Relaxed structures: Fddd TiGe2(111) on R-3m NaN3(11-20)

4 cells of TiGe2(111) on 3 of NaN3(11-20), with [01-1] along [1-100]; the film is strained by +0.5% and −3.8% in the plane and +1.2% along its normal. The learned potential PET-MAD placed the film on the substrate, for up to three pairs of terminations. DFT then relaxed up to 6 Å on each side of the interface, with the rest of the substrate held and the rest of the film rigid, and the same atoms of each slab alone.

The interface (48 Ge, 99 N, 33 Na and 24 Ti atoms), relaxed in r2SCAN+rVV10:
204
Lattice="-2.3007 5.7048 0 -14.1456 -5.7048 0 0 0 44.8" pbc="T T F"
N -13.602 -3.478 6.962
N -12.601 -2.867 6.981
N -7.119 -2.867 6.981
N -11.602 -2.255 7
N -6.12 -2.255 7
N -10.42 2.227 6.962
N -4.938 2.227 6.962
N -3.938 2.838 6.981
N -2.938 3.45 7
Na -10.994 -0.016 7.151
Na -5.512 -0.016 7.151
Na -2.331 5.689 7.151
Na -9.838 -2.862 8.683
Na -6.657 2.843 8.683
Na -1.175 2.843 8.683
N -14.787 -0.499 8.794
N -9.305 -0.499 8.794
N -3.823 -0.499 8.794
N -13.723 -0.01 8.806
N -8.241 -0.01 8.806
N -2.759 -0.01 8.806
N -12.659 0.48 8.826
N -7.177 0.48 8.826
N -1.695 0.48 8.826
N -13.649 -3.297 10.535
N -12.563 -2.854 10.547
N -7.081 -2.854 10.547
N -10.468 2.408 10.535
N -4.986 2.408 10.535
N -3.9 2.851 10.547
N -11.478 -2.413 10.561
N -5.995 -2.413 10.561
Na -10.969 -0.004 10.585
Na -5.486 -0.004 10.585
N -2.814 3.292 10.561
Na -2.305 5.701 10.585
Na -9.814 -2.852 12.35
N -14.799 -0.441 12.35
N -9.316 -0.441 12.35
N -3.834 -0.441 12.35
N -13.705 0 12.35
N -8.223 0 12.35
N -2.741 0 12.35
N -12.612 0.441 12.35
N -7.13 0.441 12.35
N -1.648 0.441 12.35
Na -6.632 2.852 12.35
Na -1.15 2.852 12.35
N -13.648 -3.293 14.125
N -8.166 -3.293 14.125
N -12.555 -2.852 14.125
N -7.073 -2.852 14.125
N -11.461 -2.411 14.125
N -5.979 -2.411 14.125
Na -10.964 0 14.125
Na -5.482 0 14.125
Na 0 0 14.125
N -4.985 2.412 14.125
N -3.891 2.852 14.125
N -2.798 3.293 14.125
Na -9.814 -2.852 15.901
N -14.799 -0.441 15.901
N -9.316 -0.441 15.901
N -3.834 -0.441 15.901
N -13.705 0 15.901
N -8.223 0 15.901
N -2.741 0 15.901
N -12.612 0.441 15.901
N -7.13 0.441 15.901
N -1.648 0.441 15.901
Na -6.632 2.852 15.901
Na -1.15 2.852 15.901
N -13.648 -3.293 17.677
N -8.166 -3.293 17.677
N -12.555 -2.852 17.677
N -7.073 -2.852 17.677
N -11.461 -2.411 17.677
N -5.979 -2.411 17.677
Na -10.964 0 17.677
Na -5.482 0 17.677
Na 0 0 17.677
N -4.985 2.412 17.677
N -3.891 2.852 17.677
N -2.798 3.293 17.677
Na -9.814 -2.852 19.453
N -14.799 -0.441 19.453
N -9.316 -0.441 19.453
N -3.834 -0.441 19.453
N -13.705 0 19.453
N -8.223 0 19.453
N -2.741 0 19.453
N -12.612 0.441 19.453
N -7.13 0.441 19.453
N -1.648 0.441 19.453
Na -6.632 2.852 19.453
Na -1.15 2.852 19.453
N -6.072 -2.299 21.138
N -13.612 -3.412 21.191
N -12.548 -2.918 21.209
N -7.124 -2.812 21.214
N -11.484 -2.425 21.225
Na -5.553 0.096 21.245
N -2.811 3.18 21.176
Na -2.294 5.601 21.228
Na -10.982 -0.022 21.27
N -10.477 2.379 21.288
N -5.064 2.544 21.333
N -3.937 2.862 21.252
Na -1.141 2.627 22.936
N -14.755 -0.709 23.012
N -13.726 -0.144 23.027
N -8.334 0.06 23.02
N -1.69 0.193 22.991
N -12.699 0.419 23.047
N -7.339 0.678 22.951
Na -6.831 3.054 23.026
Na -9.874 -2.921 23.097
N -9.327 -0.559 23.091
N -3.997 -0.205 23.115
N -2.843 -0.006 23.05
N -2.91 3.06 24.479
N -13.631 -3.717 24.6
N -12.679 -3.028 24.61
N -7.234 -2.805 24.635
N -6.346 -2.043 24.566
N -4.046 2.858 24.62
N -11.729 -2.346 24.654
Na -5.747 0.229 24.74
N -10.431 2.15 24.737
Na -2.307 5.42 24.692
Na -10.998 -0.115 24.814
N -5.201 2.665 24.811
Ge -5.84 3.42 27.033
Ge -8.174 -0.788 27.086
Ge -13.096 0.664 27.135
Ge -1.121 2.044 27.07
Ge -11.709 -2.749 27.701
Ge -4.618 0.024 27.731
Ge -2.248 4.293 27.735
Ge -9.318 1.447 27.77
Ti -9.151 -2.973 28.225
Ti -2.068 -0.15 28.207
Ti -6.755 1.301 28.243
Ti -13.857 -1.563 28.259
Ti -13.341 -4.794 29.063
Ti -6.286 -1.953 29.061
Ti -10.967 -0.511 29.062
Ti -3.904 2.341 29.065
Ge -8.45 -0.54 29.564
Ge -13.105 0.905 29.597
Ge -1.378 2.302 29.56
Ge -6.074 3.748 29.563
Ge -12.655 -2.362 30.381
Ge -5.585 0.496 30.392
Ge -10.276 1.936 30.396
Ge -3.198 4.782 30.382
Ge -10.156 -2.365 30.783
Ge -14.831 -0.954 30.774
Ge -3.075 0.468 30.77
Ge -7.766 1.899 30.778
Ge -14.407 -4.151 31.761
Ge -7.336 -1.297 31.774
Ge -12.019 0.122 31.782
Ge -4.954 2.984 31.756
Ti -11.879 -4.192 32.093
Ti -4.806 -1.335 32.097
Ti -9.492 0.09 32.101
Ti -2.424 2.937 32.092
Ti -9.109 -3.154 33.06
Ti -13.796 -1.728 33.06
Ti -2.037 -0.302 33.06
Ti -6.723 1.124 33.06
Ge -11.268 -1.772 33.364
Ge -15.955 -0.346 33.364
Ge -4.196 1.08 33.364
Ge -8.882 2.507 33.364
Ge -8.462 -0.717 34.374
Ge -13.149 0.709 34.374
Ge -1.389 2.136 34.374
Ge -6.076 3.562 34.374
Ge -13.003 -3.568 34.75
Ge -5.93 -0.715 34.75
Ge -10.617 0.711 34.75
Ge -3.544 3.564 34.75
Ge -10.174 -2.539 35.557
Ge -14.861 -1.113 35.557
Ge -3.102 0.313 35.557
Ge -7.788 1.74 35.557
Ti -7.645 -2.57 36.072
Ti -12.332 -1.144 36.072
Ti -0.572 0.282 36.072
Ti -5.259 1.709 36.072
Ti -11.878 -4.372 36.93
Ti -4.805 -1.519 36.93
Ti -9.492 -0.093 36.93
Ti -2.419 2.76 36.93
Ge -14.024 -3.13 37.389
Ge -6.951 -0.278 37.389
Ge -11.638 1.148 37.389
Ge -4.565 4.001 37.389
Ge -10.449 -2.276 38.032
Ge -15.136 -0.85 38.032
Ge -3.377 0.576 38.032
Ge -8.063 2.003 38.032

The strained slab of Fddd TiGe2(111) alone (48 Ge and 24 Ti atoms), relaxed in r2SCAN+rVV10:
72
Lattice="-2.3007 5.7048 0 -14.1456 -5.7048 0 0 0 24" pbc="T T F"
Ge -8.152 -0.719 6.537
Ge -12.84 0.707 6.537
Ge -1.08 2.133 6.537
Ge -5.766 3.56 6.537
Ge -11.601 -2.723 7.142
Ge -4.528 0.129 7.142
Ge -9.215 1.555 7.142
Ge -2.142 4.408 7.142
Ti -9.045 -2.907 7.666
Ti -13.732 -1.481 7.666
Ti -1.972 -0.055 7.666
Ti -6.659 1.371 7.666
Ti -13.239 -4.721 8.496
Ti -6.166 -1.869 8.496
Ti -10.853 -0.443 8.496
Ti -3.78 2.41 8.496
Ge -8.329 -0.455 9.003
Ge -13.015 0.971 9.003
Ge -1.256 2.397 9.003
Ge -5.943 3.823 9.003
Ge -12.542 -2.278 9.811
Ge -5.47 0.575 9.811
Ge -10.156 2.001 9.811
Ge -3.083 4.853 9.811
Ge -10.037 -2.305 10.203
Ge -14.724 -0.879 10.203
Ge -2.964 0.547 10.203
Ge -7.651 1.974 10.203
Ge -14.296 -4.078 11.197
Ge -7.224 -1.226 11.197
Ge -11.911 0.201 11.197
Ge -4.838 3.053 11.197
Ti -11.771 -4.117 11.52
Ti -4.698 -1.264 11.52
Ti -9.385 0.162 11.52
Ti -2.312 3.015 11.52
Ti -9.004 -3.08 12.487
Ti -13.691 -1.654 12.487
Ti -1.931 -0.227 12.487
Ti -6.618 1.199 12.487
Ge -11.163 -1.697 12.791
Ge -15.85 -0.271 12.791
Ge -4.09 1.155 12.791
Ge -8.777 2.581 12.791
Ge -8.357 -0.642 13.801
Ge -13.043 0.784 13.801
Ge -1.284 2.21 13.801
Ge -5.971 3.636 13.801
Ge -12.897 -3.493 14.177
Ge -5.824 -0.64 14.177
Ge -10.511 0.786 14.177
Ge -3.438 3.638 14.177
Ge -10.069 -2.465 14.984
Ge -14.756 -1.038 14.984
Ge -2.996 0.388 14.984
Ge -7.683 1.814 14.984
Ti -7.54 -2.495 15.499
Ti -12.226 -1.069 15.499
Ti -0.467 0.357 15.499
Ti -5.154 1.783 15.499
Ti -11.772 -4.297 16.357
Ti -4.7 -1.444 16.357
Ti -9.386 -0.018 16.357
Ti -2.314 2.834 16.357
Ge -13.919 -3.056 16.817
Ge -6.846 -0.203 16.817
Ge -11.533 1.223 16.817
Ge -4.46 4.075 16.817
Ge -10.344 -2.202 17.459
Ge -15.031 -0.775 17.459
Ge -3.271 0.651 17.459
Ge -7.958 2.077 17.459
